Relaxed point defects in GaAl4Sb5 (Imm2)

Each is one defect in a periodic cell, named by the atoms that it adds and removes. Nearby atoms may have rearranged, and its site needn't be the most stable one. Unless it was free, the lattice is the bulk crystal's, which may come from another functional.

One interstitial H atom (Al20Ga5HSb25, charge +1), loosely relaxed in HSE06:
51
Lattice="-8.7005 0 6.1421 2.1751 10.8646 3.0711 -4.3503 0 -12.2842" pbc="T T T"
Sb -6.164 0.005 -10.528
Al -6.504 2.264 -9.139
Sb -8.713 2.162 -7.677
Sb -4.35 6.502 -7.691
Sb -4.319 2.18 -7.647
Ga -12.901 0.003 -6.197
Al -8.715 4.337 -6.149
Al -4.339 4.348 -6.119
Al -4.341 8.597 -6.078
Sb -10.807 0.002 -4.601
Sb -6.512 0 -4.612
Sb -2.191 0.003 -4.624
Sb -10.874 4.349 -4.599
Sb -6.542 4.363 -4.631
Sb -2.17 4.354 -4.588
Sb -6.541 8.701 -4.6
Sb -2.152 8.689 -4.584
Al -10.866 2.175 -3.07
Al -6.559 2.19 -3.111
Al -2.161 2.158 -3.086
Al -10.867 6.516 -3.068
Al -6.543 6.512 -3.076
Ga -6.483 10.863 -3.078
Ga -2.18 10.861 -3.074
Al -2.166 6.513 -3.047
Sb -4.372 2.241 -1.592
Sb -4.366 6.505 -1.554
Sb -8.701 2.178 -1.535
Sb -8.705 6.517 -1.531
Sb 0.001 6.521 -1.516
Ga -4.765 0.003 -0.292
Ga -8.742 0.004 -0.026
Al -8.71 4.342 0
Al 0.011 4.346 0.012
Al -4.372 4.359 0.021
Al -8.695 8.685 -0.004
Al -4.385 8.672 -0.034
Al 0.016 8.707 -0.014
H -3.198 0.043 0.653
Sb -6.545 4.364 1.539
Sb -2.178 4.362 1.525
Sb -2.193 8.636 1.484
Sb -6.532 8.7 1.536
Sb -6.609 0.002 1.562
Al -6.527 2.197 3.066
Al -6.54 6.53 3.075
Al -2.194 6.507 3.094
Sb -8.7 2.185 4.607
Sb -4.37 6.51 4.604
Al -4.351 8.667 6.138
Sb -6.524 8.692 7.678

One interstitial H atom (Al20Ga5HSb25, atomic moments summing to 0.5 μB), relaxed in HSE06:
51
Lattice="-8.7005 0 6.1421 2.1751 10.8646 3.0711 -4.3503 0 -12.2842" pbc="T T T"
Sb -5.994 0.001 -10.412
Al -6.473 2.242 -9.137
Sb -8.714 2.161 -7.707
Sb -4.358 6.519 -7.693
Sb -4.31 2.212 -7.618
Ga -12.919 0.002 -6.195
Ga -8.655 0.001 -6.163
Al -8.725 4.338 -6.179
Ga -4.355 0.002 -6.148
Al -4.328 4.374 -6.104
Al -4.305 8.62 -6.074
Sb -10.804 0.003 -4.627
Sb -6.516 0.003 -4.629
Sb -2.209 0 -4.614
Sb -10.874 4.343 -4.604
Sb -6.558 4.366 -4.648
Sb -2.16 4.365 -4.576
Sb -6.539 8.709 -4.631
Sb -2.143 8.665 -4.552
Al -10.878 2.165 -3.074
Al -6.561 2.193 -3.123
Al -2.189 2.162 -3.077
Al -10.877 6.519 -3.076
Al -6.551 6.522 -3.099
Al -2.147 6.508 -3.014
Sb -4.403 2.212 -1.601
Sb -4.379 6.501 -1.561
Sb -8.709 2.171 -1.545
Sb -8.709 6.522 -1.54
Sb 0.022 6.514 -1.5
Ga -4.625 0.006 -0.185
Ga -8.769 0 -0.021
Al -8.711 4.341 -0.009
Al -4.372 4.337 -0.008
Al 0.007 4.33 0.014
Al -8.711 8.695 -0.011
Al -4.386 8.673 -0.047
Al -0.011 8.704 0.004
H -3.296 0.012 0.786
Sb -6.632 0.002 1.509
Sb -2.185 4.346 1.524
Sb -6.541 4.357 1.529
Sb -6.542 8.704 1.521
Sb -2.228 8.667 1.476
Al -6.541 2.17 3.04
Al -6.538 6.529 3.059
Al -2.192 6.523 3.056
Sb -8.706 2.179 4.596
Sb -4.365 6.522 4.586
Al -4.364 8.693 6.112
Sb -6.529 8.694 7.671

One interstitial H atom (Al20Ga5HSb25, charge -1), relaxed in HSE06:
51
Lattice="-8.7005 0 6.1421 2.1751 10.8646 3.0711 -4.3503 0 -12.2842" pbc="T T T"
Al -6.573 2.168 -9.227
Sb -8.739 2.152 -7.671
Sb -4.38 2.212 -7.714
Sb -4.35 6.547 -7.686
Al -4.39 4.361 -6.16
Al -4.481 8.75 -6.195
Ga -4.415 0.101 -6.122
Al -8.723 4.33 -6.142
Sb -2.2 4.29 -4.66
Sb -10.912 4.305 -4.613
Sb -6.554 4.358 -4.603
Sb -6.596 8.703 -4.595
Sb -2.374 8.888 -4.637
Al -1.679 6.613 -3.506
Al -10.897 2.075 -3.121
Al -2.193 2.149 -3.071
Al -6.552 2.162 -3.09
Al -10.879 6.501 -3.1
Al -6.452 6.524 -3.039
Ga -10.828 10.846 -3.027
Ga -6.617 10.857 -3.032
Sb -4.154 6.509 -1.702
Sb -8.726 2.137 -1.567
Sb -4.386 2.198 -1.55
Sb -8.698 6.457 -1.592
Sb -0.031 10.86 -1.57
Sb 0.04 6.52 -1.495
Sb -4.404 10.862 -1.54
Sb -8.721 10.658 -1.418
Al -4.389 4.425 -0.066
Al -4.367 8.61 -0.093
Ga -4.395 0.017 -0.046
Al -8.73 4.298 -0.043
Al -0.039 4.319 -0.004
Al -0.035 8.702 0.001
Al -8.8 8.294 0.311
Sb -2.219 0.032 1.468
Sb -2.229 4.35 1.52
Sb -6.555 4.357 1.512
H -8.975 6.813 1.519
Sb -6.483 8.677 1.539
Sb -2.227 8.703 1.511
Al -6.543 2.179 3.048
Ga -6.538 10.85 3.041
Al -6.511 6.515 3.082
Al -2.17 6.524 3.055
Sb -8.712 2.143 4.606
Sb -4.333 6.503 4.607
Sb -4.378 10.861 4.588
Al -4.392 8.682 6.134
Sb -6.562 8.704 7.676
